Relaxed crystal structures

Ca2SeS (R-3m), relaxed in r2SCAN:
{"group": "R-3m", "cell": {"a": 4.108, "c": 20.145}, "sites": [["Ca", "6c", 0, 0, 0.2529], ["S", "3a", 0, 0, 0], ["Se", "3b", 0, 0, 0.5]]}

CaOsB2 (Pnma), relaxed in r2SCAN:
{"group": "Pnma", "cell": {"a": 5.906, "b": 5.294, "c": 6.307}, "sites": [["Ca", "4c", 0.0078, 0.25, 0.6515], ["Os", "4c", 0.1787, 0.25, 0.1921], ["B", "8d", 0.3735, 0.072, 0.4536]]}

CaScAsSe (R3m), relaxed in r2SCAN:
{"group": "R3m", "cell": {"a": 4.012, "c": 20.104}, "sites": [["Ca", "3a", 0, 0, 0], ["As", "3a", 0, 0, 0.7561], ["Sc", "3a", 0, 0, 0.4924], ["Se", "3a", 0, 0, 0.2412]]}
